Relaxed structures from a DFT study of the asymmetric 41.0° grain boundary (1 -11 7)/(3 -3 1) (Σ57) in fcc Rh

They can include metastable forms and reference structures, such as a clean host or a free molecule. Learned potentials proposed many of the starting structures, and made any amorphous part.

A form of the boundary (Rh214), relaxed in r2SCAN:
214
Lattice="8.0623 0 0.0006 0 11.7143 0.0059 3.9371 -1.665 31.769" pbc="T T T"
Rh 6.047 2.929 0
Rh 1.567 1.699 0.298
Rh 5.598 7.556 0.298
Rh 5.15 0.466 0.585
Rh 1.119 6.323 0.585
Rh 4.704 5.087 0.864
Rh 0.673 10.944 0.864
Rh 0.221 3.858 1.174
Rh 4.252 9.715 1.174
Rh 3.806 2.619 1.45
Rh 7.837 8.476 1.45
Rh 7.394 1.391 1.764
Rh 3.363 7.248 1.764
Rh 2.907 0.154 2.032
Rh 6.939 6.011 2.032
Rh 2.469 4.773 2.296
Rh 6.5 10.63 2.296
Rh 6.044 3.544 2.609
Rh 2.013 9.401 2.61
Rh 1.572 2.31 2.906
Rh 5.603 8.167 2.906
Rh 5.148 1.082 3.187
Rh 1.117 6.939 3.187
Rh 0.682 -0.159 3.487
Rh 4.713 5.698 3.487
Rh 8.282 4.466 3.772
Rh 4.251 10.323 3.772
Rh 3.808 3.221 4.054
Rh 7.84 9.079 4.054
Rh 7.382 2.006 4.385
Rh 3.351 7.864 4.385
Rh 2.919 0.751 4.653
Rh 6.95 6.609 4.653
Rh 2.445 5.396 4.875
Rh 6.476 11.253 4.875
Rh 6.067 4.135 5.25
Rh 2.036 9.992 5.25
Rh 1.539 2.944 5.531
Rh 5.57 8.801 5.531
Rh 5.168 1.684 5.868
Rh 1.137 7.541 5.868
Rh 8.738 0.488 6.093
Rh 4.707 6.345 6.094
Rh 8.309 5.07 6.445
Rh 4.278 10.927 6.446
Rh 3.793 3.884 6.589
Rh 7.824 9.741 6.589
Rh 7.378 2.614 7.121
Rh 3.347 8.471 7.122
Rh 2.908 1.463 7.171
Rh 6.939 7.32 7.171
Rh 6.574 0.053 7.411
Rh 2.543 5.91 7.411
Rh 6.086 4.879 7.778
Rh 2.055 10.736 7.778
Rh 1.613 3.478 8.169
Rh 5.644 9.335 8.169
Rh 4.886 2.724 8.542
Rh 8.917 8.582 8.542
Rh 8.656 0.961 8.972
Rh 4.625 6.818 8.972
Rh 3.348 0.635 9.457
Rh 7.379 6.492 9.457
Rh 5.99 0.717 9.582
Rh 1.958 6.574 9.582
Rh 3.352 4.389 10.074
Rh 7.383 10.246 10.074
Rh 6.004 4.4 10.258
Rh 8.675 4.412 10.265
Rh 1.972 10.257 10.258
Rh 4.644 10.269 10.265
Rh 1.962 2.265 11.006
Rh 5.993 8.122 11.006
Rh 4.647 2.268 11.127
Rh 7.376 2.275 11.077
Rh 3.345 8.132 11.077
Rh 8.679 8.125 11.127
Rh 8.686 0.118 11.89
Rh 4.655 5.975 11.891
Rh 3.302 0.092 12.02
Rh 6.005 0.07 12.024
Rh 1.974 5.927 12.024
Rh 7.333 5.949 12.02
Rh 3.309 3.801 12.797
Rh 8.692 3.783 12.849
Rh 4.661 9.64 12.849
Rh 7.34 9.658 12.797
Rh 6.006 3.792 12.862
Rh 1.975 9.649 12.862
Rh 1.961 1.64 13.69
Rh 4.659 1.635 13.733
Rh 7.348 1.63 13.697
Rh 3.316 7.488 13.697
Rh 5.992 7.498 13.69
Rh 8.69 7.493 13.733
Rh 8.687 -0.519 14.544
Rh 4.655 5.338 14.544
Rh 3.315 -0.53 14.612
Rh 6.001 -0.521 14.591
Rh 1.97 5.336 14.591
Rh 7.346 5.327 14.612
Rh 3.313 3.185 15.419
Rh 7.344 9.042 15.419
Rh 6 3.177 15.477
Rh 8.687 3.181 15.46
Rh 1.968 9.034 15.477
Rh 4.656 9.039 15.46
Rh 7.346 1.027 16.31
Rh 10.033 1.031 16.292
Rh 3.314 6.884 16.31
Rh 6.002 6.888 16.292
Rh 4.658 1.023 16.35
Rh 8.689 6.88 16.35
Rh 4.656 4.738 17.157
Rh 7.346 4.727 17.226
Rh 10.032 4.729 17.178
Rh 3.315 10.584 17.226
Rh 6 10.586 17.178
Rh 8.687 10.596 17.157
Rh 3.312 2.573 18.037
Rh 7.343 8.43 18.037
Rh 6.01 2.568 18.08
Rh 8.685 2.578 18.072
Rh 4.654 8.435 18.072
Rh 10.041 8.425 18.08
Rh 7.341 0.425 18.921
Rh 10.027 0.416 18.907
Rh 3.31 6.283 18.921
Rh 5.996 6.274 18.907
Rh 4.662 0.407 18.973
Rh 8.693 6.264 18.973
Rh 4.669 4.116 19.749
Rh 10.028 4.138 19.745
Rh 5.997 9.995 19.745
Rh 8.7 9.973 19.749
Rh 7.347 4.091 19.879
Rh 3.316 9.948 19.879
Rh 3.323 1.94 20.642
Rh 7.354 7.797 20.642
Rh 8.657 1.933 20.692
Rh 4.626 7.79 20.692
Rh 6.009 1.943 20.763
Rh 10.04 7.8 20.763
Rh 7.358 -0.204 21.504
Rh 10.029 -0.192 21.512
Rh 3.327 5.653 21.504
Rh 5.998 5.665 21.512
Rh 4.619 -0.181 21.695
Rh 8.65 5.676 21.695
Rh 10.043 3.491 22.188
Rh 6.012 9.348 22.188
Rh 4.623 3.573 22.312
Rh 8.654 9.431 22.312
Rh 7.377 3.247 22.797
Rh 3.346 9.104 22.797
Rh 3.085 1.484 23.227
Rh 7.116 7.341 23.227
Rh 6.358 0.73 23.601
Rh 10.389 6.587 23.6
Rh 9.947 -0.671 23.992
Rh 5.916 5.186 23.992
Rh 9.459 4.155 24.359
Rh 5.428 10.012 24.359
Rh 8.655 1.594 24.648
Rh 5.062 2.745 24.598
Rh 4.623 7.452 24.648
Rh 9.094 8.602 24.598
Rh 4.178 0.324 25.18
Rh 8.209 6.182 25.18
Rh 7.724 -0.862 25.324
Rh 3.693 4.995 25.324
Rh 7.295 3.72 25.676
Rh 3.264 9.577 25.676
Rh 10.865 2.524 25.901
Rh 6.834 8.381 25.901
Rh 6.432 1.265 26.238
Rh 10.463 7.122 26.239
Rh 9.966 0.073 26.52
Rh 5.935 5.93 26.52
Rh 5.526 -1.188 26.894
Rh 9.557 4.67 26.894
Rh 5.051 3.457 27.116
Rh 9.083 9.314 27.116
Rh 8.651 2.202 27.384
Rh 4.62 8.059 27.384
Rh 4.162 0.987 27.715
Rh 8.193 6.844 27.715
Rh 7.751 -0.258 27.997
Rh 3.72 5.599 27.997
Rh 7.289 4.367 28.283
Rh 11.32 10.224 28.283
Rh 10.885 3.126 28.582
Rh 6.854 8.983 28.583
Rh 6.399 1.898 28.864
Rh 10.43 7.755 28.864
Rh 9.989 0.664 29.16
Rh 5.958 6.521 29.16
Rh 5.502 -0.565 29.473
Rh 9.533 5.292 29.473
Rh 5.063 4.054 29.737
Rh 9.094 9.911 29.737
Rh 8.639 2.818 30.006
Rh 4.608 8.675 30.006
Rh 4.165 1.589 30.32
Rh 8.196 7.446 30.32
Rh 7.749 0.35 30.595
Rh 11.781 6.208 30.595
Rh 11.329 -0.879 30.905
Rh 7.298 4.978 30.905
Rh 10.883 3.742 31.184
Rh 6.851 9.6 31.184
Rh 6.404 2.51 31.471
Rh 10.435 8.367 31.471
Rh 5.955 7.137 31.77
